Relaxed structures from a DFT study of the reaction O-H* + Hf(NEtMe)4 → O-Hf(NEtMe)3* + HNEtMe (first ligand exchange) on hydroxylated β-Ga2O3(010), with 5.8 terminal OH and 5.8 bridging OH per nm²

They can include metastable forms and reference structures, such as a clean host or a free molecule. Learned potentials proposed many of the starting structures, and made any amorphous part.

A slab (Ga48H32O88), relaxed in r2SCAN+rVV10 with the first 64 atoms held:
168
Lattice="11.595 0 0 -2.9132 11.8541 0 0 0 30" pbc="T T F"
H 0.086 2.013 6
H 5.876 2.017 6.003
H 3.481 5.823 6.08
H 9.279 5.826 6.08
H 0.776 6.104 6.14
H 6.575 6.106 6.142
H 3.143 9.469 6.338
H 8.938 9.467 6.337
O 2.661 6.245 6.365
O 8.458 6.245 6.366
O -0.102 5.953 6.536
O 5.697 5.956 6.537
O 2.764 10.25 6.752
O 8.56 10.249 6.75
O -0.211 1.915 6.909
O 5.583 1.913 6.912
H -0.789 7.461 7.335
H 5.008 7.463 7.335
H 4.661 0.448 7.402
H 10.461 0.448 7.402
H -1.98 11.414 7.382
H 3.818 11.414 7.382
H 4.384 3.201 7.571
H 10.173 3.206 7.567
Ga 0.117 4.928 8.009
Ga 5.914 4.929 8.009
Ga 2.827 6.977 7.999
Ga 8.624 6.977 8
O 1.466 0.061 8.066
O 7.263 0.061 8.067
O -1.32 7.886 8.054
O 4.477 7.888 8.054
O 1.3 11.826 8.139
O 7.098 11.827 8.137
O 1.547 3.789 8.156
O 7.344 3.789 8.156
O 4.306 3.982 8.152
O 10.102 3.982 8.155
O 1.374 8.075 8.207
O 7.172 8.075 8.207
Ga 1.709 9.922 8.244
Ga 7.506 9.922 8.243
Ga 1.116 1.959 8.26
Ga 6.912 1.959 8.261
Ga 2.921 4.041 9.534
Ga 8.717 4.042 9.535
Ga 4.236 1.048 9.645
Ga 10.034 1.049 9.644
O 2.686 2.036 9.598
O 8.483 2.036 9.598
O 0.06 5.902 9.586
O 5.857 5.903 9.587
O 2.857 5.961 9.554
O 8.654 5.961 9.555
Ga -0.029 7.827 9.558
Ga 5.768 7.827 9.558
O 0.17 9.835 9.603
O 5.967 9.835 9.604
Ga -1.381 10.825 9.586
Ga 4.416 10.825 9.586
O 2.834 9.941 9.747
O 8.632 9.941 9.747
O 0.026 1.931 9.768
O 5.823 1.93 9.769
O 4.15 3.978 11.047
O 9.947 3.978 11.047
O -1.294 7.88 11.039
O 4.504 7.88 11.039
O 1.541 3.847 11.133
O 7.339 3.847 11.133
Ga -0.035 4.837 11.068
Ga 5.762 4.838 11.068
Ga 2.897 7.002 11.073
Ga 8.694 7.003 11.074
O 1.33 8.014 11.139
O 7.128 8.015 11.139
O 4.275 0.048 11.189
O 10.073 0.048 11.188
Ga 1.33 1.868 11.22
Ga 7.127 1.868 11.221
Ga 1.55 9.992 11.213
Ga 7.347 9.993 11.213
O -1.402 11.813 11.157
O 4.396 11.813 11.158
Ga 2.984 4.042 12.561
Ga 8.781 4.042 12.561
O 0.048 5.903 12.568
O 5.846 5.903 12.568
O 2.814 5.959 12.592
O 8.611 5.959 12.592
Ga -0.127 7.819 12.564
Ga 5.67 7.819 12.564
O 0.09 9.799 12.648
O 5.887 9.8 12.648
Ga 4.354 1.064 12.733
Ga 10.151 1.064 12.732
O 0.173 1.923 12.743
O 5.97 1.922 12.743
O 2.776 2.06 12.659
O 8.574 2.06 12.659
O 2.707 9.941 12.747
O 8.504 9.941 12.747
Ga -1.478 10.813 12.714
Ga 4.319 10.814 12.715
O 4.293 4.008 14
O 10.09 4.008 14
O -1.416 7.843 14.019
O 4.382 7.843 14.019
Ga 0.083 4.893 14.086
Ga 5.88 4.893 14.086
Ga 2.798 6.956 14.137
Ga 8.596 6.955 14.138
O 1.638 3.91 14.17
O 7.436 3.91 14.169
O 1.244 7.944 14.162
O 7.042 7.944 14.162
Ga 1.442 9.958 14.233
Ga 7.24 9.958 14.232
O 4.263 0.032 14.253
O 10.06 0.032 14.253
Ga 1.409 1.896 14.259
Ga 7.207 1.896 14.26
O -1.437 11.828 14.265
O 4.36 11.828 14.266
Ga 3.212 3.994 15.515
Ga 9.009 3.994 15.515
Ga -0.3 7.848 15.529
Ga 5.498 7.848 15.529
O 0.019 1.967 15.642
O 5.817 1.967 15.643
O 2.781 2.166 15.635
O 8.579 2.166 15.635
O 0.108 5.951 15.609
O 5.905 5.951 15.61
O 0.038 9.694 15.583
O 5.836 9.694 15.583
O 2.858 5.888 15.677
O 8.656 5.887 15.677
O 2.736 9.891 15.743
O 8.534 9.891 15.742
Ga 4.207 1.023 15.82
Ga 10.005 1.023 15.819
Ga -1.409 10.798 15.81
Ga 4.388 10.798 15.81
H -0.041 2.747 16.225
H 5.756 2.747 16.226
H -0.347 5.464 16.337
H 5.449 5.464 16.337
H 3.391 6.397 16.358
H 9.188 6.397 16.359
H 2.203 10.31 16.461
H 8 10.31 16.46
O 4.534 4.043 16.868
O 10.334 4.043 16.867
O -1.357 7.515 17.02
O 4.441 7.516 17.02
O 1.518 11.845 17.283
O 7.316 11.845 17.283
H -1.747 8.295 17.424
H 4.051 8.296 17.425
O -1.244 11.532 17.442
O 4.555 11.531 17.442
H 0.845 0.088 17.73
H 6.644 0.089 17.731
H 0.644 11.689 17.683
H 6.442 11.689 17.682
H 4.233 4.024 17.78
H 10.033 4.02 17.779

A slab (C12Ga48H64HfN4O88), relaxed in r2SCAN+rVV10 with the first 64 atoms held:
217
Lattice="11.595 0 0 -2.9132 11.8541 0 0 0 30" pbc="T T F"
H 0.086 2.013 6
H 5.876 2.017 6.003
H 3.481 5.823 6.08
H 9.279 5.826 6.08
H 0.776 6.104 6.14
H 6.575 6.106 6.142
H 3.143 9.469 6.338
H 8.938 9.467 6.337
O 2.661 6.245 6.365
O 8.458 6.245 6.366
O -0.102 5.953 6.536
O 5.697 5.956 6.537
O 2.764 10.25 6.752
O 8.56 10.249 6.75
O -0.211 1.915 6.909
O 5.583 1.913 6.912
H -0.789 7.461 7.335
H 5.008 7.463 7.335
H 4.661 0.448 7.402
H 10.461 0.448 7.402
H -1.98 11.414 7.382
H 3.818 11.414 7.382
H 4.384 3.201 7.571
H 10.173 3.206 7.567
Ga 0.117 4.928 8.009
Ga 5.914 4.929 8.009
Ga 2.827 6.977 7.999
Ga 8.624 6.977 8
O 1.466 0.061 8.066
O 7.263 0.061 8.067
O -1.32 7.886 8.054
O 4.477 7.888 8.054
O 1.3 11.826 8.139
O 7.098 11.827 8.137
O 1.547 3.789 8.156
O 7.344 3.789 8.156
O 4.306 3.982 8.152
O 10.102 3.982 8.155
O 1.374 8.075 8.207
O 7.172 8.075 8.207
Ga 1.709 9.922 8.244
Ga 7.506 9.922 8.243
Ga 1.116 1.959 8.26
Ga 6.912 1.959 8.261
Ga 2.921 4.041 9.534
Ga 8.717 4.042 9.535
Ga 4.236 1.048 9.645
Ga 10.034 1.049 9.644
O 2.686 2.036 9.598
O 8.483 2.036 9.598
O 0.06 5.902 9.586
O 5.857 5.903 9.587
O 2.857 5.961 9.554
O 8.654 5.961 9.555
Ga -0.029 7.827 9.558
Ga 5.768 7.827 9.558
O 0.17 9.835 9.603
O 5.967 9.835 9.604
Ga -1.381 10.825 9.586
Ga 4.416 10.825 9.586
O 2.834 9.941 9.747
O 8.632 9.941 9.747
O 0.026 1.931 9.768
O 5.823 1.93 9.769
O 4.154 3.97 11.044
O -1.295 7.88 11.046
O 4.503 7.892 11.034
O 1.541 3.846 11.132
O 7.342 3.846 11.135
O 9.953 3.98 11.055
Ga 5.766 4.834 11.066
Ga -0.034 4.856 11.094
Ga 2.897 7.012 11.061
Ga 8.695 6.994 11.083
O 1.329 8.016 11.14
O 7.127 8.016 11.139
O 4.27 0.042 11.185
O 10.073 0.047 11.183
Ga 1.329 1.871 11.208
Ga 7.126 1.876 11.223
Ga 1.55 9.986 11.217
Ga 7.344 9.992 11.203
O -1.404 11.817 11.151
O 4.399 11.82 11.155
Ga 2.979 4.042 12.549
Ga 8.807 4.049 12.583
O 0.04 5.899 12.604
O 5.837 5.909 12.562
O 2.822 5.955 12.569
O 8.618 5.961 12.599
Ga -0.145 7.811 12.583
Ga 5.675 7.825 12.553
O 5.884 9.817 12.649
Ga 4.358 1.045 12.732
Ga 10.147 1.062 12.72
O 0.17 1.914 12.74
O 2.78 2.048 12.658
O 8.578 2.06 12.66
O 0.089 9.799 12.653
O 8.497 9.954 12.738
Ga -1.478 10.806 12.695
Ga 4.316 10.833 12.716
O 5.973 1.897 12.751
O 2.706 9.964 12.756
O 4.297 3.995 13.991
O 4.368 7.861 13.996
O 7.401 3.885 14.142
O 10.099 3.975 14.051
Ga 5.879 4.9 14.076
Ga 2.789 6.955 14.101
O -1.428 7.883 14.055
O 1.266 7.972 14.135
Ga 1.42 1.9 14.213
O 1.64 3.907 14.153
Ga 0.067 4.93 14.188
Ga 8.598 6.932 14.186
O 7.028 7.955 14.15
Ga 1.435 9.938 14.245
Ga 7.23 9.959 14.208
O -1.412 11.816 14.248
O 4.266 0.014 14.265
O 10.071 0.048 14.258
Ga 7.232 1.916 14.264
O 4.376 11.846 14.277
Ga 3.175 3.99 15.471
Ga 8.948 4.131 15.528
Ga -0.27 7.728 15.53
Ga 5.497 7.861 15.484
O 2.776 2.149 15.636
O 8.628 2.234 15.649
O 2.868 5.891 15.641
O 5.861 5.952 15.615
O 0.035 9.629 15.636
O 5.843 9.708 15.594
O 5.847 1.946 15.684
O 0.105 1.997 15.72
O 0.092 5.938 15.668
O 8.613 5.925 15.666
O 8.527 9.889 15.728
Ga 4.219 1.027 15.805
Ga 10.044 1.088 15.786
O 2.745 9.914 15.783
Ga -1.397 10.756 15.763
Ga 4.406 10.821 15.814
H 5.734 2.77 16.194
H 5.37 5.463 16.314
H 3.423 6.408 16.297
H 0.669 1.66 16.44
H 7.988 10.336 16.419
H 2.202 10.345 16.486
O 4.492 4.045 16.853
O 4.393 7.579 16.979
H 0.609 5.502 17.185
H 7.97 6.264 17.189
H 3.856 8.357 17.167
O 4.367 0.014 17.301
O 10.246 0.091 17.298
O 9.644 4.25 17.342
O -0.993 7.611 17.34
O -1.397 11.682 17.336
H 8.164 8.443 17.535
O 4.592 11.56 17.451
H 6.729 0.224 17.694
H 9.71 3.376 17.74
H 4.209 3.826 17.744
H -1.11 8.486 17.724
H -2.296 11.711 17.699
H 0.57 11.728 17.677
H 6.44 11.773 17.655
H 0.266 3.32 17.959
H 1.995 3.675 17.995
H 6.522 8.101 18.125
N 0.708 5.355 18.224
H 2.749 5.865 18.169
N 7.899 6.48 18.214
H 5.861 5.989 18.289
H 1.641 7.219 18.252
C 7.589 7.924 18.299
C 1.023 3.936 18.437
H 6.969 4.626 18.455
Hf 10.096 5.945 18.699
C 1.833 6.22 18.652
C 6.792 5.66 18.761
H 8.436 3.28 19.188
H 0.285 8.55 19.198
H 7.861 8.325 19.273
H 1.056 3.695 19.497
H -1.053 9.526 19.812
H 9.774 2.358 19.902
C 9.122 3.24 20.033
C -0.44 8.634 20.007
N 9.893 4.468 20.166
C 2.06 6.281 20.15
N -1.234 7.417 20.155
C 6.643 5.757 20.267
H 2.909 6.935 20.355
H 5.785 5.163 20.59
H 2.293 5.299 20.565
H 6.466 6.787 20.582
H 1.186 6.675 20.669
H 7.532 5.384 20.777
H 8.502 3.044 20.915
H 0.132 8.841 20.923
H -0.124 3.561 21.222
H 8.104 8.742 21.218
C -0.855 4.378 21.354
H -0.276 5.298 21.431
C -1.806 7.384 21.5
H 9.178 6.488 21.586
C 8.945 8.593 21.897
H -2.068 9.515 21.918
H -0.994 7.288 22.244
C 10.022 4.124 22.682
H 9.643 3.105 22.758
H 9.184 4.808 22.826
H 8.54 8.438 22.899
H -0.873 4.273 23.506

A slab (C12Ga48H64HfN4O88), relaxed in r2SCAN+rVV10 with the first 64 atoms held:
217
Lattice="11.595 0 0 -2.9132 11.8541 0 0 0 30" pbc="T T F"
H 0.086 2.013 6
H 5.876 2.017 6.003
H 3.481 5.823 6.08
H 9.279 5.826 6.08
H 0.776 6.104 6.14
H 6.575 6.106 6.142
H 3.143 9.469 6.338
H 8.938 9.467 6.337
O 2.661 6.245 6.365
O 8.458 6.245 6.366
O -0.102 5.953 6.536
O 5.697 5.956 6.537
O 2.764 10.25 6.752
O 8.56 10.249 6.75
O -0.211 1.915 6.909
O 5.583 1.913 6.912
H -0.789 7.461 7.335
H 5.008 7.463 7.335
H 4.661 0.448 7.402
H 10.461 0.448 7.402
H -1.98 11.414 7.382
H 3.818 11.414 7.382
H 4.384 3.201 7.571
H 10.173 3.206 7.567
Ga 0.117 4.928 8.009
Ga 5.914 4.929 8.009
Ga 2.827 6.977 7.999
Ga 8.624 6.977 8
O 1.466 0.061 8.066
O 7.263 0.061 8.067
O -1.32 7.886 8.054
O 4.477 7.888 8.054
O 1.3 11.826 8.139
O 7.098 11.827 8.137
O 1.547 3.789 8.156
O 7.344 3.789 8.156
O 4.306 3.982 8.152
O 10.102 3.982 8.155
O 1.374 8.075 8.207
O 7.172 8.075 8.207
Ga 1.709 9.922 8.244
Ga 7.506 9.922 8.243
Ga 1.116 1.959 8.26
Ga 6.912 1.959 8.261
Ga 2.921 4.041 9.534
Ga 8.717 4.042 9.535
Ga 4.236 1.048 9.645
Ga 10.034 1.049 9.644
O 2.686 2.036 9.598
O 8.483 2.036 9.598
O 0.06 5.902 9.586
O 5.857 5.903 9.587
O 2.857 5.961 9.554
O 8.654 5.961 9.555
Ga -0.029 7.827 9.558
Ga 5.768 7.827 9.558
O 0.17 9.835 9.603
O 5.967 9.835 9.604
Ga -1.381 10.825 9.586
Ga 4.416 10.825 9.586
O 2.834 9.941 9.747
O 8.632 9.941 9.747
O 0.026 1.931 9.768
O 5.823 1.93 9.769
O 4.153 3.973 11.043
O 4.505 7.889 11.034
O 1.541 3.846 11.132
O 7.34 3.845 11.129
O 9.95 3.977 11.051
Ga -0.036 4.842 11.07
Ga 5.765 4.835 11.066
Ga 2.899 7.008 11.067
Ga 8.694 6.996 11.084
O -1.293 7.881 11.051
O 7.128 8.017 11.136
O 4.27 0.037 11.185
O 10.077 0.05 11.187
Ga 1.332 1.869 11.212
Ga 7.125 1.869 11.223
O 1.33 8.015 11.15
Ga 1.554 9.984 11.22
Ga 7.345 9.995 11.207
O -1.402 11.814 11.153
O 4.395 11.814 11.157
O 2.781 2.045 12.649
Ga 2.993 4.038 12.557
Ga 8.782 4.046 12.57
O 0.048 5.902 12.576
O 5.838 5.905 12.562
O 2.816 5.956 12.578
O 8.626 5.963 12.599
Ga -0.149 7.816 12.591
Ga 5.681 7.824 12.554
O 5.889 9.819 12.645
Ga 4.359 1.047 12.73
Ga 10.149 1.066 12.729
O 0.173 1.922 12.746
O 5.972 1.9 12.746
O 8.575 2.054 12.656
O 0.09 9.79 12.667
O 8.502 9.95 12.742
Ga -1.476 10.806 12.701
Ga 4.318 10.828 12.722
O 2.705 9.955 12.764
O 4.293 3.987 13.999
O 10.099 3.955 14.014
O 4.372 7.873 13.987
O 1.65 3.895 14.141
O 7.408 3.878 14.123
Ga 0.079 4.853 14.072
Ga 5.878 4.888 14.075
Ga 2.804 6.959 14.112
O -1.413 7.847 14.082
O 7.033 7.956 14.144
Ga 1.428 1.891 14.223
Ga 8.589 6.923 14.194
O 1.252 7.949 14.192
Ga 7.234 9.966 14.216
O -1.418 11.817 14.249
O 4.269 0.02 14.261
O 10.077 0.058 14.269
Ga 7.232 1.917 14.265
Ga 1.439 9.948 14.255
O 4.381 11.85 14.277
Ga 3.191 3.987 15.509
Ga 8.981 4.115 15.52
Ga 5.498 7.859 15.484
O 2.786 2.146 15.622
O 0.116 5.909 15.587
O 2.878 5.883 15.636
O 5.866 5.953 15.593
Ga -0.27 7.794 15.566
O 0.032 9.672 15.64
O 5.84 9.71 15.58
O 5.857 1.946 15.68
O 0.104 2.01 15.745
O 8.641 2.251 15.669
O 8.618 5.894 15.658
O 8.535 9.874 15.723
Ga 4.229 1.029 15.81
Ga 10.047 1.082 15.816
O 2.743 9.924 15.778
Ga -1.416 10.78 15.784
Ga 4.406 10.824 15.819
H 5.752 2.755 16.219
H -0.393 5.436 16.29
H 5.404 5.46 16.31
H 3.418 6.397 16.31
H 7.99 10.277 16.435
H 0.674 1.666 16.461
H 2.204 10.347 16.489
O 4.536 4.021 16.85
O 4.406 7.556 16.964
O 10.121 4.409 17.099
H 3.907 8.33 17.244
O 4.379 0.008 17.296
O 10.251 0.042 17.292
H 10.623 3.621 17.343
H 8.26 6.269 17.276
O -0.895 7.55 17.35
O -1.406 11.758 17.318
H 1.563 4.114 17.37
H 7.028 8.112 17.378
O 4.604 11.566 17.448
H 6.743 0.222 17.714
H 1.952 6.77 17.697
H -2.285 11.733 17.728
H 0.588 11.747 17.694
H 6.45 11.754 17.674
H 4.22 3.92 17.752
H -0.685 8.334 17.871
H 8.557 8.578 18.117
H 6.064 5.973 18.25
C 7.692 7.93 18.228
N 8.106 6.517 18.281
H 8.784 2.989 18.438
C 1.321 4.173 18.458
H 7.207 4.638 18.453
H 0.618 3.361 18.672
C 1.707 6.546 18.746
N 0.761 5.44 18.83
C 6.986 5.665 18.757
Hf -1.277 5.848 18.944
H 2.244 3.925 19.003
H 3.68 5.642 19.041
H 1.208 7.438 19.136
H 7.14 8.211 19.123
H -1.461 9.736 19.436
H 9.748 2.025 19.55
C 9.102 2.913 19.477
C 3.004 6.345 19.53
H 3.548 7.288 19.605
N 9.752 4.127 19.937
H 8.205 2.697 20.08
C 6.78 5.724 20.259
H 5.975 5.045 20.546
H 2.798 5.982 20.54
N -1.077 7.173 20.515
H 8.608 8.019 20.46
C -1.571 9.633 20.52
H 6.489 6.722 20.591
H 7.688 5.425 20.785
H -2.306 10.373 20.844
C -2.014 8.221 20.903
H -0.614 9.893 20.975
H -0.377 2.158 21.25
H 0.592 3.637 21.21
H 0.682 6.28 21.236
C 10.063 4.007 21.364
H 0.65 8.037 21.433
C 0.034 7.126 21.455
C -0.288 3.168 21.654
H 10.205 5.004 21.784
H 9.198 3.57 21.888
H 9.425 8.182 21.992
H -0.334 7.014 22.486
H -0.125 3.081 22.731

A slab (C12Ga48H64HfN4O88), relaxed in r2SCAN+rVV10 with the first 64 atoms held:
217
Lattice="11.595 0 0 -2.9132 11.8541 0 0 0 30" pbc="T T F"
H 0.086 2.013 6
H 5.876 2.017 6.003
H 3.481 5.823 6.08
H 9.279 5.826 6.08
H 0.776 6.104 6.14
H 6.575 6.106 6.142
H 3.143 9.469 6.338
H 8.938 9.467 6.337
O 2.661 6.245 6.365
O 8.458 6.245 6.366
O -0.102 5.953 6.536
O 5.697 5.956 6.537
O 2.764 10.25 6.752
O 8.56 10.249 6.75
O -0.211 1.915 6.909
O 5.583 1.913 6.912
H -0.789 7.461 7.335
H 5.008 7.463 7.335
H 4.661 0.448 7.402
H 10.461 0.448 7.402
H -1.98 11.414 7.382
H 3.818 11.414 7.382
H 4.384 3.201 7.571
H 10.173 3.206 7.567
Ga 0.117 4.928 8.009
Ga 5.914 4.929 8.009
Ga 2.827 6.977 7.999
Ga 8.624 6.977 8
O 1.466 0.061 8.066
O 7.263 0.061 8.067
O -1.32 7.886 8.054
O 4.477 7.888 8.054
O 1.3 11.826 8.139
O 7.098 11.827 8.137
O 1.547 3.789 8.156
O 7.344 3.789 8.156
O 4.306 3.982 8.152
O 10.102 3.982 8.155
O 1.374 8.075 8.207
O 7.172 8.075 8.207
Ga 1.709 9.922 8.244
Ga 7.506 9.922 8.243
Ga 1.116 1.959 8.26
Ga 6.912 1.959 8.261
Ga 2.921 4.041 9.534
Ga 8.717 4.042 9.535
Ga 4.236 1.048 9.645
Ga 10.034 1.049 9.644
O 2.686 2.036 9.598
O 8.483 2.036 9.598
O 0.06 5.902 9.586
O 5.857 5.903 9.587
O 2.857 5.961 9.554
O 8.654 5.961 9.555
Ga -0.029 7.827 9.558
Ga 5.768 7.827 9.558
O 0.17 9.835 9.603
O 5.967 9.835 9.604
Ga -1.381 10.825 9.586
Ga 4.416 10.825 9.586
O 2.834 9.941 9.747
O 8.632 9.941 9.747
O 0.026 1.931 9.768
O 5.823 1.93 9.769
O 4.154 3.974 11.045
O -1.295 7.882 11.044
O 4.504 7.889 11.035
O 1.542 3.847 11.136
O 7.342 3.848 11.134
O 9.953 3.981 11.057
Ga 5.766 4.839 11.074
Ga -0.033 4.854 11.094
Ga 2.897 7.009 11.062
Ga 8.695 6.995 11.083
O 1.328 8.014 11.137
O 7.127 8.014 11.14
O -1.404 11.819 11.148
O 4.398 11.824 11.149
O 4.271 0.041 11.183
O 10.073 0.046 11.183
Ga 1.328 1.875 11.211
Ga 7.128 1.882 11.219
Ga 1.547 9.984 11.211
Ga 7.343 9.989 11.205
Ga 2.987 4.043 12.559
Ga 8.808 4.055 12.588
O 0.04 5.897 12.604
O 5.837 5.905 12.577
O 2.822 5.956 12.572
O 8.621 5.966 12.601
Ga -0.148 7.808 12.581
Ga 5.674 7.819 12.557
O 0.087 9.804 12.645
O 5.887 9.813 12.646
Ga 4.355 1.045 12.728
Ga 10.153 1.061 12.72
O 0.176 1.913 12.747
O 2.781 2.047 12.653
O 8.581 2.058 12.654
O 2.705 9.964 12.748
O 8.495 9.953 12.741
Ga -1.482 10.806 12.691
Ga 4.318 10.825 12.699
O 5.968 1.905 12.754
O 4.298 3.982 13.997
O -1.439 7.895 14.047
O 4.364 7.88 13.994
O 7.409 3.883 14.127
O 10.101 3.97 14.059
Ga 5.877 4.892 14.1
Ga 2.786 6.969 14.096
O 1.258 7.981 14.119
Ga 1.441 1.9 14.219
Ga 7.241 1.926 14.236
O 1.641 3.9 14.17
Ga 0.071 4.93 14.192
Ga 8.594 6.933 14.19
O 7.022 7.959 14.162
Ga 1.423 9.939 14.224
Ga 7.227 9.956 14.214
O -1.402 11.813 14.242
O 4.288 0.017 14.265
O 10.076 0.043 14.257
O 4.392 11.846 14.25
Ga 3.18 4.01 15.498
Ga 8.953 4.132 15.541
Ga -0.28 7.739 15.521
Ga 5.485 7.852 15.492
O 2.828 2.146 15.619
O 8.631 2.23 15.647
O 2.836 5.919 15.632
O 5.828 5.945 15.629
O 0.037 9.64 15.629
O 5.835 9.716 15.611
O 0.131 1.952 15.735
O 8.59 5.918 15.663
O 0.078 5.953 15.658
O 8.526 9.88 15.739
Ga 4.263 1.033 15.805
Ga 10.051 1.087 15.781
O 5.916 1.958 15.778
O 2.743 9.891 15.782
Ga -1.403 10.757 15.756
Ga 4.389 10.817 15.779
H 5.278 5.443 16.297
H 3.392 6.42 16.295
H 0.686 1.566 16.441
H 7.98 10.304 16.435
H 6.487 1.552 16.468
H 2.18 10.328 16.463
O 4.305 4.25 16.976
O 4.364 7.617 16.975
H 4.89 3.491 17.084
H 3.771 8.371 17.069
H 0.719 5.677 17.2
H 8.026 6.323 17.209
O 10.199 0.08 17.296
O 9.693 4.259 17.341
O -1.009 7.626 17.316
O -1.395 11.724 17.309
O 1.474 11.85 17.299
O 4.393 11.845 17.292
H 0.557 3.509 17.425
H 9.846 3.391 17.727
H -1.145 8.496 17.703
H -2.266 11.691 17.732
H 0.586 11.734 17.673
H 6.403 11.801 17.677
H 3.566 11.719 17.779
H 8.213 8.501 17.867
H 2.169 3.829 18.108
C 1.094 3.989 18.241
N 0.773 5.432 18.217
H 5.919 5.869 18.192
N 7.938 6.455 18.246
H 6.521 8.039 18.159
H 7.084 4.551 18.278
H 2.787 6.048 18.253
C 7.56 7.866 18.463
C 6.845 5.544 18.672
Hf -1.433 5.948 18.705
H 1.612 7.29 18.678
C 1.868 6.236 18.814
H 0.143 8.66 19.136
H 8.507 3.268 19.229
H 0.783 3.534 19.181
H 7.662 8.142 19.511
H 9.914 2.385 19.836
H -1.234 9.544 19.794
C 9.239 3.231 20.035
C -0.524 8.719 19.998
N -1.259 7.461 20.129
N 9.944 4.501 20.19
C 6.615 5.481 20.169
C 2.116 5.93 20.276
H 5.784 4.803 20.371
H 2.464 4.905 20.412
H 6.344 6.458 20.572
H 7.495 5.116 20.698
H 2.895 6.592 20.658
H 1.216 6.076 20.874
H 8.685 2.978 20.95
H 0.912 10.002 20.961
C 0.325 9.114 21.204
H 0.713 3.451 21.294
H 8.784 6.69 21.324
C 9.48 7.526 21.304
H 8.892 8.458 21.308
H 1.015 8.312 21.473
C -1.125 4.587 21.552
H -0.624 5.546 21.67
H 10.967 2.49 21.926
C -0.158 3.474 21.95
H -0.281 9.351 22.079
H -1.553 7.507 22.246
H 9.629 4.579 22.268
H 0.197 3.644 22.969
